Relaxed point defects in Al2Ge2O7 (P-31m)

Each is one defect in a periodic cell, named by the atoms that it adds and removes. Nearby atoms may have rearranged, and its site needn't be the most stable one. Unless it was free, the lattice is the bulk crystal's, which may come from another functional.

Ge in place of one O atom (Al16Ge17O55, charge +6), loosely relaxed in r2SCAN:
88
Lattice="-4.8162 -8.3418 0 -9.6323 0 0 0 0 -13.4445" pbc="T T T"
Al -2.477 -1.544 -13.419
Al -4.846 -2.904 -13.324
Al -9.663 -2.817 -13.341
O -10.575 -6.913 -12.564
O -8.124 -5.689 -12.56
O -5.839 -6.904 -12.508
O -12.902 -5.856 -12.5
O -10.414 -4.276 -12.407
O -5.606 -4.288 -12.405
O -8.071 -2.771 -12.351
O -1.042 -1.556 -12.272
O -5.78 -1.407 -12.25
O -3.296 -2.912 -12.225
O -3.141 -0.073 -12.032
Ge -12.08 -4.429 -11.854
Ge -9.765 -8.259 -11.784
Ge -7.29 -4.291 -11.812
Ge -5.972 -8.329 -11.543
O -4.825 -8.235 -10.258
O -7.346 -4.601 -10.118
O -10.244 -7.726 -10.011
O -11.967 -5.054 -10.036
Ge -11.75 -6.789 -9.148
Ge -7.179 -4.196 -8.455
Ge -9.641 -0.046 -8.519
Ge -9.49 -8.277 -8.363
Ge -2.379 -4.107 -8.415
O -13.359 -6.924 -8.214
O -11.111 -2.682 -8.017
O -3.882 -1.439 -8.048
O -6.461 -8.293 -7.899
O -4.042 -4.176 -7.885
O -6.353 -2.69 -7.926
O -8.723 -1.411 -7.893
O -11.247 -8.135 -7.845
O -8.718 -6.833 -7.761
O -11.176 -5.667 -7.802
O -6.286 -5.587 -7.751
O -8.837 -4.199 -7.773
Al -4.795 -2.735 -6.883
Al -2.331 -1.35 -6.853
Al -9.549 -2.781 -6.828
Al -7.205 -1.401 -6.81
Al -7.105 -6.909 -6.732
Al -4.792 -5.447 -6.687
Al -9.461 -5.525 -6.617
Al -11.913 -6.934 -6.321
O -5.556 -1.311 -5.968
O -3.191 -2.679 -5.934
O -10.411 -1.455 -5.859
O -7.869 -8.337 -5.774
O -5.459 -6.948 -5.835
O -10.39 -4.15 -5.808
O -8.002 -2.692 -5.802
O -12.827 -5.538 -5.723
O -5.481 -4.058 -5.728
O -7.93 -0.018 -5.712
O -10.309 -6.876 -5.575
O -7.915 -5.594 -5.641
Ge -7.146 -4.078 -5.081
Ge -2.391 -4.028 -5.104
Ge -9.61 -0.084 -5.065
Ge -4.669 -0.06 -5.046
O -7.269 -3.806 -3.399
O -2.603 -3.793 -3.427
O -4.782 -0.465 -3.375
O -9.746 -0.281 -3.362
Ge -7.239 -4.16 -1.724
Ge -2.447 -4.105 -1.74
Ge -4.861 -0.151 -1.681
Ge -0.104 -0.1 -1.641
O -11.191 -5.585 -1.261
O -6.39 -5.642 -1.218
O -8.878 -7.006 -1.116
O -4.047 -6.998 -1.077
O -8.899 -4.137 -1.064
O -6.559 -0.101 -1.052
O -4.051 -4.215 -0.983
O -11.218 -2.756 -0.98
O -6.344 -2.795 -0.999
O -1.775 -0.095 -0.991
O -4.069 -1.476 -0.79
O -8.856 -1.37 -0.756
Al -12.021 -6.879 -0.367
Al -7.28 -6.895 -0.253
Al -9.651 -5.558 -0.142
Al -4.863 -5.632 -0.065
Al -7.198 -1.57 -0.068

Ge in place of one O atom (Al16Ge17O55, charge -2), loosely relaxed in r2SCAN:
88
Lattice="-4.8162 -8.3418 0 -9.6323 0 0 0 0 -13.4445" pbc="T T T"
Al -7.184 -6.937 -13.424
Al -4.797 -5.559 -13.4
O -10.417 -1.402 -12.784
O -12.782 -8.323 -12.553
O -8.038 -2.737 -12.55
O -10.349 -4.12 -12.493
O -3.204 -2.688 -12.459
O -10.445 -6.874 -12.414
O -5.614 -6.909 -12.435
O -12.828 -5.561 -12.439
O -8.061 -5.582 -12.422
O -5.542 -4.127 -12.398
O -5.635 -1.428 -12.446
O -3.141 0 -12.45
Ge -9.618 -8.332 -11.81
Ge -11.991 -4.11 -11.797
Ge -7.227 -4.129 -11.797
Ge -9.627 -0.083 -11.706
O -12.091 -4.42 -10.087
O -7.105 -4.39 -10.081
Ge -9.726 -1.767 -10.09
O -4.842 -0.011 -10.082
Ge -9.652 -0.101 -8.459
Ge -7.28 -4.127 -8.369
Ge -2.41 -4.15 -8.37
Ge -4.836 -0.003 -8.354
O -4.098 -4.144 -7.783
O -8.823 -6.891 -7.747
O -4.024 -6.928 -7.738
O -11.213 -5.601 -7.74
O -6.449 -5.58 -7.724
O -8.924 -4.141 -7.68
O -6.436 -2.703 -7.708
O -4.002 -1.442 -7.72
O -6.498 -0.017 -7.716
O -6.49 -8.341 -7.593
O -1.6 -2.755 -7.619
O -8.853 -1.418 -7.392
Al -4.844 -5.578 -6.773
Al -12.088 -6.956 -6.743
Al -7.236 -6.953 -6.698
Al -9.659 -5.561 -6.698
Al -4.838 -2.782 -6.712
Al -7.256 -1.387 -6.603
Al -2.421 -1.367 -6.643
Al -9.651 -2.774 -6.539
O -10.506 -6.881 -5.688
O -5.676 -6.851 -5.654
O -8.095 -5.64 -5.652
O -3.276 -5.609 -5.746
O -5.544 -4.176 -5.7
O -12.748 -8.294 -5.571
O -8.006 -8.329 -5.629
O -10.389 -4.195 -5.583
O -3.288 -2.718 -5.632
O -5.668 -1.458 -5.629
O -8.053 -2.76 -5.507
O -0.908 -1.466 -5.482
Ge -9.677 -8.318 -5.068
Ge -4.832 -8.307 -5.07
Ge -2.464 -4.193 -5.075
Ge -7.192 -4.233 -5.045
O -9.68 -8.218 -3.359
O -4.822 -8.121 -3.36
O -2.626 -4.423 -3.379
O -7.004 -4.399 -3.343
Ge -2.445 -4.222 -1.679
Ge -9.602 -8.302 -1.65
Ge -4.808 -8.293 -1.649
Ge -7.174 -4.173 -1.648
O -6.526 -8.277 -1.153
O -1.588 -2.745 -1.225
O -8.728 -1.448 -1.236
O -11.267 -8.31 -1.072
O -3.961 -6.837 -1.066
O -11.178 -5.626 -1.061
O -8.883 -4.18 -1.142
O -6.351 -2.696 -1.096
O -3.97 -1.44 -1.094
O -8.766 -6.864 -1.039
O -6.366 -5.593 -0.981
O -4.094 -4.16 -1.03
Al -9.618 -2.759 -0.187
Al -7.219 -1.35 -0.07
Al -2.383 -1.371 -0.123
Al -12.037 -6.937 -0.012
Al -9.613 -5.544 -0.022
Al -4.803 -2.767 -0.016

Ge in place of one O atom (Al16Ge17O55, charge -4), loosely relaxed in r2SCAN:
88
Lattice="-4.8162 -8.3418 0 -9.6323 0 0 0 0 -13.4445" pbc="T T T"
Al -7.015 -6.972 -13.422
Al -9.479 -2.787 -13.422
Al -2.204 -1.425 -13.381
O -12.648 -5.618 -12.616
O -7.737 -0.009 -12.599
O -10.291 -6.908 -12.5
O -5.441 -6.92 -12.528
O -5.372 -4.195 -12.549
O -10.266 -1.452 -12.479
O -7.878 -5.625 -12.412
O -10.24 -4.218 -12.397
O -7.855 -2.779 -12.42
O -3.065 -2.772 -12.384
O -5.474 -1.473 -12.429
O -2.997 -0.014 -12.355
Ge -6.964 -4.212 -11.756
Ge -4.692 -0.002 -11.805
Ge -11.928 -4.259 -11.657
Ge -14.129 -8.326 -11.531
O -3.062 -4.802 -10.158
O -9.712 -8.192 -10.093
O -6.432 -4.328 -10.123
Ge -9.648 -2.698 -9.757
Ge -5.103 -8.271 -8.619
Ge -2.41 -4.084 -8.59
Ge -7.549 -3.98 -8.65
Ge -9.79 -8.225 -8.349
O -11.47 -8.24 -7.779
O -4.116 -4.05 -7.777
O -6.585 -2.637 -7.764
O -4.142 -1.341 -7.78
O -9.003 -6.775 -7.71
O -4.186 -6.829 -7.707
O -11.364 -5.515 -7.667
O -6.663 -5.429 -7.725
O -6.697 -8.225 -7.623
O -1.738 -2.625 -7.591
O -9.004 -1.376 -7.605
O -9.077 -4.071 -7.478
Al -4.996 -5.441 -6.861
Al -4.976 -2.715 -6.82
Al -12.26 -6.845 -6.745
Al -7.387 -6.812 -6.719
Al -7.407 -1.324 -6.733
Al -2.57 -1.27 -6.671
Al -9.83 -5.453 -6.616
Al -9.802 -2.679 -6.548
O -12.907 -8.242 -5.661
O -8.145 -8.226 -5.673
O -5.676 -4.069 -5.729
O -5.82 -1.36 -5.712
O -10.664 -6.822 -5.6
O -5.825 -6.746 -5.632
O -8.243 -5.572 -5.553
O -3.445 -5.529 -5.645
O -3.461 -2.587 -5.64
O -10.549 -4.083 -5.524
O -8.193 -2.605 -5.524
O -1.027 -1.34 -5.542
Ge -9.796 -8.28 -5.076
Ge -4.962 -8.202 -5.101
Ge -7.338 -4.103 -5.117
Ge -2.632 -4.062 -5.094
O -4.847 -8.274 -3.365
O -7.155 -4.137 -3.381
O -2.563 -4.005 -3.357
O -4.693 -0.127 -3.375
Ge -11.901 -4.183 -1.671
Ge -7.063 -4.173 -1.669
Ge -4.605 -0.024 -1.662
Ge -9.509 -0.027 -1.647
O -13.433 -6.9 -1.184
O -10.988 -5.639 -1.179
O -8.596 -6.911 -1.055
O -6.239 -5.641 -1.117
O -3.94 -4.174 -1.084
O -11.041 -2.763 -1.052
O -6.214 -2.715 -1.087
O -8.632 -1.497 -1.124
O -6.285 -0.028 -1.126
O -8.73 -4.178 -1.024
O -3.783 -1.462 -1.011
O -1.554 -0.038 -1.047
Al -11.87 -6.978 -0.118
Al -4.637 -5.605 -0.063
Al -7.06 -1.402 -0.053
Al -9.456 -5.564 -0.015
Al -4.623 -2.81 -0.017

Ge in place of one O atom (Al16Ge17O55, charge +3, atomic moments summing to 0.7 μB), loosely relaxed in r2SCAN:
88
Lattice="-4.8162 -8.3418 0 -9.6323 0 0 0 0 -13.4445" pbc="T T T"
Al -4.836 -5.622 -13.438
Al -9.646 -2.732 -13.302
O -10.546 -6.905 -12.512
O -12.848 -5.711 -12.474
O -8.09 -5.635 -12.491
O -7.988 -8.339 -12.412
O -5.755 -6.929 -12.444
O -10.391 -4.191 -12.39
O -5.564 -4.212 -12.448
O -3.289 -2.759 -12.364
O -8.018 -2.71 -12.36
O -5.719 -1.436 -12.415
O -0.969 -1.427 -12.311
Ge -9.682 -8.321 -11.859
Ge -7.231 -4.223 -11.811
Ge -2.443 -4.224 -11.832
Ge -5.933 -8.291 -11.278
O -14.117 -8.205 -10.131
O -9.842 -8.117 -10.132
O -12.132 -4.552 -10.099
O -7.17 -4.502 -10.117
Ge -12.094 -6.944 -9.568
Ge -7.195 -4.229 -8.417
Ge -2.41 -4.129 -8.393
Ge -9.64 -0.051 -8.4
Ge -4.735 -0.021 -8.419
O -11.298 -8.286 -7.894
O -13.514 -6.921 -7.856
O -11.241 -5.682 -7.869
O -11.158 -2.703 -7.895
O -6.37 -2.746 -7.865
O -3.927 -1.488 -7.904
O -8.76 -6.915 -7.793
O -8.878 -4.216 -7.822
O -4.07 -4.204 -7.799
O -8.769 -1.476 -7.837
O -1.668 -0.007 -7.833
O -6.34 -5.648 -7.743
Al -9.584 -5.588 -6.759
Al -9.594 -2.815 -6.791
Al -4.812 -2.799 -6.803
Al -7.215 -1.428 -6.801
Al -2.382 -1.403 -6.778
Al -7.187 -6.96 -6.724
Al -4.8 -5.558 -6.705
Al -12.014 -6.968 -6.599
O -5.619 -1.418 -5.856
O -10.394 -4.203 -5.808
O -8.035 -2.746 -5.78
O -3.227 -2.731 -5.815
O -10.443 -1.481 -5.766
O -5.579 -6.962 -5.724
O -10.424 -6.916 -5.712
O -12.852 -5.616 -5.679
O -8.033 -5.64 -5.706
O -5.532 -4.163 -5.698
O -7.947 -0.043 -5.74
O -3.118 -0.027 -5.726
Ge -7.214 -4.174 -5.109
Ge -2.397 -4.132 -5.109
Ge -9.603 -0.08 -5.06
Ge -4.782 -0.04 -5.104
O -7.403 -4.071 -3.407
O -2.407 -3.852 -3.416
O -4.959 -0.224 -3.4
O -9.478 -0.213 -3.342
Ge -7.245 -4.208 -1.709
Ge -2.396 -4.076 -1.714
Ge -4.833 -0.047 -1.697
Ge -0.036 -0.039 -1.633
O -11.148 -5.545 -1.198
O -8.84 -6.917 -1.11
O -6.377 -5.647 -1.128
O -6.339 -2.787 -1.112
O -1.719 -0.026 -1.089
O -13.619 -6.958 -1.005
O -4.035 -4.21 -1.038
O -8.878 -4.103 -1.008
O -11.179 -2.699 -0.988
O -4.012 -1.467 -1.005
O -6.533 -0.031 -1.043
O -8.805 -1.35 -0.794
Al -11.973 -6.818 -0.279
Al -7.254 -6.933 -0.122
Al -9.622 -5.513 -0.066
Al -7.152 -1.549 -0.145
Al -4.808 -2.849 -0.013
Al -2.435 -1.423 -0.024

Ge in place of one O atom (Al16Ge17O55, charge +1, atomic moments summing to 0.8 μB), loosely relaxed in r2SCAN:
88
Lattice="-4.8162 -8.3418 0 -9.6323 0 0 0 0 -13.4445" pbc="T T T"
Al -12.021 -6.961 -13.427
Al -7.184 -6.965 -13.429
Al -4.803 -5.581 -13.396
Al -4.801 -2.764 -13.403
Al -7.213 -1.356 -13.443
Al -2.374 -1.377 -13.41
O -12.761 -8.333 -12.439
O -7.944 -8.337 -12.389
O -10.441 -6.871 -12.408
O -5.628 -6.899 -12.403
O -8.046 -5.627 -12.39
O -8.066 -2.709 -12.382
O -10.436 -1.463 -12.392
O -5.643 -1.443 -12.382
O -12.858 -5.626 -12.309
O -5.518 -4.166 -12.293
O -10.297 -4.14 -12.335
O -3.23 -2.716 -12.337
Ge -9.621 -8.328 -11.799
Ge -12.01 -4.17 -11.81
Ge -7.214 -4.174 -11.835
Ge -14.406 -8.322 -11.587
O -9.634 -8.276 -10.084
O -11.599 -4.024 -10.063
O -7.67 -4.015 -10.098
Ge -9.621 -2.931 -10.008
Ge -4.873 -8.29 -8.591
Ge -9.653 -8.319 -8.371
Ge -7.247 -4.168 -8.357
Ge -2.437 -4.173 -8.336
O -6.41 -5.624 -7.854
O -4.128 -4.157 -7.868
O -8.978 -4.122 -7.857
O -11.331 -8.328 -7.779
O -8.834 -6.86 -7.762
O -4.011 -6.883 -7.756
O -11.231 -5.618 -7.77
O -6.409 -2.707 -7.834
O -1.574 -2.705 -7.795
O -8.844 -1.457 -7.795
O -3.999 -1.433 -7.783
O -6.513 -8.323 -7.727
Al -4.837 -5.572 -6.759
Al -4.839 -2.753 -6.762
Al -7.269 -1.369 -6.765
Al -12.09 -6.957 -6.733
Al -7.255 -6.954 -6.739
Al -9.678 -5.559 -6.713
Al -9.661 -2.731 -6.674
Al -2.429 -1.346 -6.728
O -8.074 -5.561 -5.757
O -5.575 -4.158 -5.769
O -3.258 -2.73 -5.75
O -8.009 -8.322 -5.685
O -10.51 -6.886 -5.678
O -5.697 -6.852 -5.69
O -3.271 -5.587 -5.715
O -10.399 -4.154 -5.697
O -8.067 -2.73 -5.725
O -5.689 -1.444 -5.726
O -0.872 -1.429 -5.659
O -8.003 0 -5.706
Ge -4.854 -8.302 -5.081
Ge -7.217 -4.155 -5.084
Ge -2.44 -4.158 -5.07
Ge -4.862 -0.003 -5.076
O -4.818 -8.257 -3.361
O -7.159 -4.162 -3.369
O -2.477 -4.141 -3.353
O -4.823 -0.087 -3.361
Ge -14.422 -8.309 -1.638
Ge -7.2 -4.167 -1.649
Ge -2.425 -4.163 -1.636
Ge -4.781 -0.009 -1.645
O -8.77 -1.439 -1.069
O -11.267 -8.331 -1.037
O -13.58 -6.86 -1.028
O -8.764 -6.893 -1.044
O -11.202 -5.578 -0.979
O -6.37 -5.594 -0.998
O -8.874 -4.163 -1.031
O -4.067 -4.169 -0.952
O -11.207 -2.736 -1.008
O -6.379 -2.738 -0.978
O -3.955 -1.452 -0.999
O -1.644 -0.002 -1.024
Al -9.601 -5.566 -0.012
Al -9.615 -2.743 -0.046

Ge in place of one O atom (Al16Ge17O55, charge +5, atomic moments summing to 0.8 μB), loosely relaxed in r2SCAN:
88
Lattice="-4.8162 -8.3418 0 -9.6323 0 0 0 0 -13.4445" pbc="T T T"
Al -4.778 -2.863 -13.371
Al -9.593 -2.791 -13.329
O -10.486 -6.914 -12.55
O -8.046 -5.664 -12.559
O -5.749 -6.879 -12.515
O -12.824 -5.784 -12.506
O -10.355 -4.237 -12.404
O -5.535 -4.25 -12.424
O -3.236 -2.829 -12.292
O -7.991 -2.746 -12.344
O -0.956 -1.515 -12.273
O -5.677 -1.409 -12.315
O -3.03 -0.034 -12.133
Ge -9.655 -8.276 -11.787
Ge -12.032 -4.331 -11.843
Ge -7.21 -4.268 -11.809
Ge -5.929 -8.293 -11.533
O -4.9 -8.116 -10.155
O -9.983 -7.879 -10.071
O -12.051 -4.807 -10.082
O -7.266 -4.615 -10.125
Ge -11.949 -6.849 -9.245
Ge -9.527 -8.321 -8.4
Ge -7.227 -4.238 -8.445
Ge -2.442 -4.093 -8.428
Ge -0.094 -0.037 -8.419
O -11.175 -2.682 -7.967
O -3.94 -1.477 -7.974
O -11.308 -8.199 -7.908
O -13.491 -6.932 -7.943
O -11.285 -5.7 -7.878
O -4.097 -4.198 -7.859
O -6.411 -2.73 -7.918
O -8.798 -1.439 -7.901
O -6.551 -8.323 -7.83
O -8.902 -4.231 -7.808
O -8.781 -6.881 -7.732
O -6.364 -5.637 -7.728
Al -4.851 -2.776 -6.862
Al -9.618 -2.81 -6.835
Al -7.262 -1.429 -6.832
Al -2.409 -1.383 -6.792
Al -7.194 -6.94 -6.682
Al -9.552 -5.568 -6.665
Al -4.835 -5.517 -6.706
Al -12.03 -6.964 -6.449
O -3.261 -2.716 -5.877
O -5.639 -1.362 -5.945
O -5.556 -6.969 -5.756
O -10.452 -4.19 -5.843
O -8.068 -2.729 -5.818
O -10.466 -1.483 -5.82
O -3.253 -5.578 -5.698
O -5.545 -4.116 -5.734
O -7.983 -0.056 -5.735
O -3.135 -0.023 -5.718
O -10.428 -6.905 -5.639
O -8.018 -5.614 -5.632
Ge -7.21 -4.112 -5.097
Ge -2.439 -4.084 -5.107
Ge -9.644 -0.107 -5.053
Ge -4.785 -0.063 -5.069
O -7.289 -3.822 -3.411
O -2.497 -3.797 -3.424
O -4.907 -0.402 -3.384
O -9.604 -0.332 -3.345
Ge -7.193 -4.148 -1.732
Ge -2.368 -4.086 -1.734
Ge -4.821 -0.104 -1.69
Ge -9.648 -0.075 -1.638
O -11.119 -5.565 -1.242
O -6.325 -5.62 -1.22
O -13.602 -6.97 -1.067
O -8.81 -6.974 -1.125
O -3.989 -4.188 -1.01
O -8.839 -4.116 -1.047
O -6.289 -2.774 -1.037
O -11.138 -2.726 -0.992
O -6.509 -0.066 -1.031
O -1.693 -0.062 -1.02
O -3.99 -1.445 -0.867
O -8.784 -1.348 -0.743
Al -11.948 -6.846 -0.325
Al -7.21 -6.881 -0.248
Al -4.788 -5.6 -0.066
Al -9.588 -5.538 -0.112
Al -7.123 -1.551 -0.076
Al -2.403 -1.499 -0.007

Ge in place of one O atom (Al16Ge17O55, charge -1, atomic moments summing to 0.5 μB), loosely relaxed in r2SCAN:
88
Lattice="-4.8162 -8.3418 0 -9.6323 0 0 0 0 -13.4445" pbc="T T T"
Al -7.208 -6.958 -13.427
Al -4.815 -5.575 -13.391
O -10.452 -1.429 -12.731
O -10.368 -4.14 -12.49
O -8.061 -2.742 -12.535
O -3.221 -2.71 -12.466
O -5.65 -1.446 -12.452
O -7.962 -0.007 -12.543
O -10.461 -6.894 -12.397
O -5.641 -6.919 -12.421
O -12.857 -5.61 -12.367
O -8.071 -5.61 -12.389
O -5.549 -4.151 -12.359
O -3.147 -0.024 -12.445
Ge -12.016 -4.139 -11.818
Ge -7.242 -4.146 -11.805
Ge -9.624 -0.066 -11.758
Ge -4.811 -0.013 -11.811
O -11.93 -4.06 -10.089
O -7.354 -4.072 -10.078
Ge -9.617 -1.728 -10.079
O -4.802 -0.094 -10.084
Ge -2.399 -4.141 -8.361
Ge -9.653 -0.063 -8.409
Ge -4.828 -0.01 -8.357
Ge -7.258 -4.139 -8.349
O -8.811 -6.891 -7.769
O -11.203 -5.606 -7.78
O -6.416 -5.608 -7.796
O -4.091 -4.148 -7.806
O -4.001 -6.916 -7.748
O -8.906 -4.137 -7.676
O -6.421 -2.707 -7.704
O -3.991 -1.442 -7.71
O -6.495 -0.021 -7.729
O -1.58 -2.738 -7.63
O -1.681 -0.005 -7.622
O -8.825 -1.426 -7.433
Al -4.826 -5.572 -6.775
Al -12.066 -6.955 -6.744
Al -7.233 -6.957 -6.71
Al -9.646 -5.557 -6.715
Al -4.826 -2.779 -6.71
Al -7.239 -1.388 -6.598
Al -2.414 -1.374 -6.638
Al -9.637 -2.772 -6.546
O -3.257 -5.606 -5.76
O -10.489 -6.88 -5.712
O -5.664 -6.854 -5.687
O -8.071 -5.633 -5.685
O -5.546 -4.185 -5.722
O -12.745 -8.293 -5.587
O -7.991 -8.326 -5.637
O -10.382 -4.196 -5.595
O -3.275 -2.727 -5.635
O -5.655 -1.454 -5.62
O -8.044 -2.753 -5.505
O -0.884 -1.453 -5.503
Ge -9.662 -8.312 -5.067
Ge -4.821 -8.297 -5.064
Ge -2.45 -4.197 -5.068
Ge -7.187 -4.23 -5.044
O -9.658 -8.143 -3.362
O -4.821 -8.08 -3.361
O -2.637 -4.431 -3.375
O -6.998 -4.429 -3.347
Ge -9.616 -8.315 -1.658
Ge -4.818 -8.299 -1.658
Ge -7.192 -4.198 -1.654
Ge -2.454 -4.233 -1.677
O -1.597 -2.756 -1.216
O -8.758 -1.456 -1.217
O -11.283 -8.33 -1.078
O -6.527 -8.297 -1.138
O -8.892 -4.199 -1.128
O -6.367 -2.729 -1.086
O -3.988 -1.457 -1.106
O -8.785 -6.883 -1.018
O -3.976 -6.857 -1.035
O -11.204 -5.636 -1.036
O -6.384 -5.607 -0.962
O -4.096 -4.188 -1.001
Al -9.637 -2.774 -0.175
Al -7.228 -1.377 -0.081
Al -2.402 -1.391 -0.127
Al -12.04 -6.96 -0.009
Al -9.627 -5.561 -0.009
Al -4.816 -2.781 -0.013

Ge in place of one O atom (Al16Ge17O55, charge -3, atomic moments summing to 0.5 μB), loosely relaxed in r2SCAN:
88
Lattice="-4.8162 -8.3418 0 -9.6323 0 0 0 0 -13.4445" pbc="T T T"
Al -7.002 -6.923 -13.421
Al -9.432 -5.525 -13.393
Al -9.446 -2.733 -13.399
Al -2.179 -1.359 -13.437
O -12.535 -8.325 -12.575
O -5.336 -4.139 -12.647
O -5.433 -6.859 -12.54
O -12.674 -5.596 -12.496
O -3.059 -2.7 -12.491
O -10.261 -1.409 -12.477
O -5.436 -1.447 -12.492
O -7.797 -8.322 -12.383
O -10.272 -6.867 -12.421
O -7.831 -5.563 -12.358
O -10.247 -4.153 -12.391
O -7.81 -2.737 -12.387
Ge -9.483 -8.34 -11.809
Ge -6.865 -4.153 -11.767
Ge -11.932 -4.148 -11.778
Ge -14.146 -8.278 -11.556
O -6.05 -4.162 -10.213
O -2.852 -4.111 -10.113
O -4.848 -0.039 -10.09
Ge -9.371 -3.704 -9.57
Ge -7.139 -4.091 -8.75
Ge -5.126 -8.322 -8.593
Ge -9.808 -8.29 -8.359
Ge -2.637 -4.103 -8.371
O -11.494 -8.296 -7.789
O -9.033 -6.812 -7.757
O -11.448 -5.559 -7.76
O -4.215 -6.857 -7.673
O -6.59 -5.52 -7.731
O -4.276 -4.098 -7.708
O -6.557 -2.68 -7.713
O -1.84 -2.659 -7.696
O -4.198 -1.392 -7.702
O -6.744 -8.278 -7.602
O -9.26 -4.063 -7.634
O -9.054 -1.371 -7.595
Al -12.295 -6.911 -6.747
Al -7.431 -6.865 -6.726
Al -9.871 -5.476 -6.708
Al -5.023 -5.529 -6.726
Al -5.033 -2.727 -6.684
Al -7.458 -1.361 -6.743
Al -2.628 -1.296 -6.656
Al -9.856 -2.689 -6.62
O -8.198 -8.253 -5.653
O -10.709 -6.825 -5.694
O -8.291 -5.565 -5.667
O -12.929 -8.281 -5.643
O -5.873 -6.81 -5.597
O -3.456 -5.559 -5.64
O -10.587 -4.113 -5.617
O -5.724 -4.122 -5.643
O -8.257 -2.663 -5.594
O -3.474 -2.645 -5.604
O -5.877 -1.381 -5.635
O -1.083 -1.403 -5.551
Ge -9.858 -8.256 -5.076
Ge -4.99 -8.276 -5.094
Ge -7.411 -4.131 -5.104
Ge -2.624 -4.113 -5.06
O -4.828 -8.326 -3.364
O -9.633 -8.109 -3.368
O -7.353 -4.188 -3.37
O -2.428 -4.165 -3.354
Ge -9.424 -8.278 -1.666
Ge -11.834 -4.157 -1.656
Ge -7.087 -4.147 -1.669
Ge -14.292 -8.336 -1.645
O -13.402 -6.863 -1.167
O -6.213 -2.674 -1.158
O -11.088 -8.318 -1.093
O -6.344 -8.321 -1.063
O -10.976 -5.604 -1.075
O -6.232 -5.607 -1.146
O -3.886 -4.154 -1.116
O -10.996 -2.709 -1.084
O -8.606 -1.459 -1.106
O -3.762 -1.405 -1.118
O -8.589 -6.852 -1.006
O -8.723 -4.139 -0.965
Al -11.849 -6.946 -0.062
Al -4.63 -5.569 -0.101
Al -4.61 -2.754 -0.125
Al -7.034 -1.363 -0.054

Ge in place of one Al atom (Al15Ge17O56, charge +1), relaxed in r2SCAN:
88
Lattice="-4.8162 -8.3418 0 -9.6323 0 0 0 0 -13.4445" pbc="T T T"
O -12.78 -8.34 -12.417
O -10.465 -6.894 -12.407
O -5.656 -6.894 -12.405
O -12.877 -5.626 -12.405
O -8.055 -5.619 -12.418
O -10.368 -4.173 -12.408
O -5.549 -4.17 -12.407
O -8.061 -2.725 -12.407
O -3.246 -2.73 -12.42
O -10.469 -1.451 -12.409
O -5.655 -1.446 -12.406
O -3.145 -0.007 -12.408
Ge -7.249 -4.173 -11.776
Ge -2.396 -4.151 -11.778
Ge -9.619 -0.024 -11.777
Ge -4.816 -0.001 -11.782
O -4.838 -8.303 -10.078
O -7.161 -4.184 -10.077
O -2.442 -4.209 -10.078
O -4.816 0 -10.078
Ge -4.817 -8.34 -8.352
Ge -7.222 -4.173 -8.352
Ge -2.411 -4.173 -8.353
Ge -4.817 0 -8.356
O -8.796 -6.893 -7.762
O -3.979 -6.893 -7.761
O -11.203 -5.619 -7.76
O -6.389 -5.623 -7.759
O -8.899 -4.171 -7.767
O -4.084 -4.171 -7.76
O -11.203 -2.723 -7.765
O -6.39 -2.722 -7.76
O -8.797 -1.451 -7.764
O -3.98 -1.45 -7.761
O -6.491 -0.002 -7.762
O -1.674 -0.003 -7.759
Al -12.04 -6.954 -6.724
Al -7.227 -6.953 -6.723
Al -9.633 -5.563 -6.723
Al -4.817 -5.562 -6.724
Al -9.633 -2.782 -6.722
Al -4.817 -2.78 -6.724
Al -7.224 -1.391 -6.723
Al -2.41 -1.391 -6.723
O -10.47 -6.894 -5.686
O -5.655 -6.893 -5.687
O -12.878 -5.624 -5.688
O -8.063 -5.62 -5.687
O -10.368 -4.171 -5.679
O -5.55 -4.171 -5.687
O -8.063 -2.723 -5.68
O -3.244 -2.722 -5.689
O -5.654 -1.45 -5.685
O -0.837 -1.451 -5.679
O -7.96 -0.003 -5.688
O -3.143 -0.001 -5.685
Ge -4.816 -8.339 -5.093
Ge -7.222 -4.174 -5.093
Ge -2.413 -4.174 -5.094
Ge -4.817 -0.001 -5.091
O -4.793 -8.285 -3.367
O -7.194 -4.215 -3.369
O -2.48 -4.175 -3.369
O -4.818 -0.002 -3.369
Ge -12.017 -4.173 -1.67
Ge -7.236 -4.15 -1.671
Ge -9.644 -0.023 -1.668
Ge -4.817 -0.002 -1.665
O -6.484 -8.339 -1.029
O -13.609 -6.893 -1.038
O -8.8 -6.894 -1.04
O -11.211 -5.619 -1.03
O -6.388 -5.624 -1.039
O -8.896 -4.174 -1.038
O -4.085 -4.171 -1.039
O -11.203 -2.726 -1.04
O -6.387 -2.73 -1.029
O -8.796 -1.451 -1.038
O -3.977 -1.447 -1.041
O -6.487 -0.006 -1.039
Al -12.007 -6.973 -0.001
Al -7.257 -6.973 -0.001
Al -9.633 -5.565 -0.001
Ge -4.816 -5.563 0
Al -9.632 -2.783 -0.002
Al -4.817 -2.743 -0.002
Al -7.223 -1.392 -0.001
Al -2.409 -1.392 -0.003
